Relaxed structures: P63/mmc Pm(0001) on P4/mmm CoPt(001)

3 cells of Pm(0001) on 5 of CoPt(001), with [11-20] along [110]; the film is strained by +3.2% and −0.7% in the plane and −1.5% along its normal. The learned potential PET-MAD placed the film on the substrate, for up to three pairs of terminations. DFT then relaxed up to 6 Å on each side of the interface, with the rest of the substrate held and the rest of the film rigid, and the same atoms of each slab alone.

The interface (Co20Pm12Pt20), relaxed in r2SCAN+rVV10:
52
Lattice="2.6719 2.6719 0 -8.0157 5.3438 0 0 0 38.4" pbc="T T F"
Co 0 0 7.19
Co -2.672 2.672 7.19
Co 0 2.672 7.19
Co -5.344 5.344 7.19
Co -2.672 5.344 7.19
Pt -1.336 1.336 9.045
Pt 1.336 1.336 9.045
Pt -4.008 4.008 9.045
Pt -1.336 4.008 9.045
Pt -4.008 6.68 9.045
Co 0 0 10.901
Co -2.672 2.672 10.901
Co 0 2.672 10.901
Co -5.344 5.344 10.901
Co -2.672 5.344 10.901
Pt -1.336 1.336 12.757
Pt 1.336 1.336 12.757
Pt -4.008 4.008 12.757
Pt -1.336 4.008 12.757
Pt -4.008 6.68 12.757
Co 0 0 14.612
Co -2.672 2.672 14.612
Co 0 2.672 14.612
Co -5.344 5.344 14.612
Co -2.672 5.344 14.612
Pt -1.321 1.332 16.465
Pt -4.009 3.998 16.454
Pt -1.325 3.998 16.461
Pt -6.672 6.683 16.465
Pt -4.007 6.679 16.463
Co -2.633 2.637 18.325
Co 0.058 2.677 18.336
Co -2.691 5.296 18.275
Co -7.978 5.374 18.343
Co -5.368 5.358 18.324
Pt -4.034 3.955 20.073
Pt -1.33 3.998 20.098
Pt -3.99 6.641 20.095
Pt -1.27 1.36 20.206
Pt -6.623 6.701 20.225
Pm -2.911 4.928 22.377
Pm 0.011 3.183 22.462
Pm -7.184 5.201 22.54
Pm -3.493 2.455 25.522
Pm -4.549 5.839 25.529
Pm -0.015 1.454 25.606
Pm 1.933 2.187 28.488
Pm -1.63 3.078 28.488
Pm -5.193 3.968 28.488
Pm -0.191 1.618 31.271
Pm -3.754 2.509 31.271
Pm -4.644 6.072 31.271

The strained slab of P63/mmc Pm(0001) alone (Pm12), relaxed in r2SCAN+rVV10:
12
Lattice="2.6719 2.6719 0 -8.0157 5.3438 0 0 0 22.4" pbc="T T F"
Pm 1.033 2.987 6.937
Pm -2.527 3.872 6.946
Pm -6.084 4.759 6.957
Pm 0.412 1.006 9.735
Pm -0.473 4.562 9.737
Pm -4.038 5.455 9.747
Pm 1.85 2.214 12.734
Pm -1.712 3.105 12.734
Pm -5.275 3.996 12.734
Pm -0.273 1.646 15.517
Pm -1.164 5.208 15.517
Pm -4.726 6.099 15.517

The interface (Co20Pm12Pt20), relaxed in r2SCAN+rVV10:
52
Lattice="2.6719 2.6719 0 -8.0157 5.3438 0 0 0 38.4" pbc="T T F"
Pt -1.336 1.336 7.238
Pt 1.336 1.336 7.238
Pt -4.008 4.008 7.238
Pt -1.336 4.008 7.238
Pt -4.008 6.68 7.238
Co 0 0 9.093
Co -2.672 2.672 9.093
Co 0 2.672 9.093
Co -5.344 5.344 9.093
Co -2.672 5.344 9.093
Pt -1.336 1.336 10.949
Pt 1.336 1.336 10.949
Pt -4.008 4.008 10.949
Pt -1.336 4.008 10.949
Pt -4.008 6.68 10.949
Co 0 0 12.804
Co -2.672 2.672 12.804
Co 0 2.672 12.804
Co -5.344 5.344 12.804
Co -2.672 5.344 12.804
Pt -1.336 1.336 14.66
Pt 1.336 1.336 14.66
Pt -4.008 4.008 14.66
Pt -1.336 4.008 14.66
Pt -4.008 6.68 14.66
Co 0.01 0.026 16.535
Co -2.665 2.654 16.515
Co 0.026 2.673 16.529
Co -5.362 5.349 16.519
Co -2.691 5.333 16.496
Pt -4.033 3.984 18.288
Pt -1.31 1.366 18.404
Pt -1.337 3.993 18.393
Pt -6.645 6.706 18.418
Pt -4.02 6.685 18.416
Co -2.733 5.264 20.134
Co -2.809 2.714 20.236
Co 0.113 2.75 20.23
Co -5.277 5.199 20.247
Co 0.047 0.123 20.252
Pm -1.292 2.236 22.549
Pm -5.833 6.718 22.53
Pm -4.708 3.331 22.578
Pm 0.826 2.944 25.586
Pm -2.711 3.874 25.58
Pm -6.306 4.736 25.581
Pm -1.137 2.241 28.559
Pm -2.028 5.803 28.559
Pm -5.59 6.694 28.559
Pm 0.302 0.781 31.342
Pm -0.589 4.344 31.342
Pm -4.152 5.235 31.342
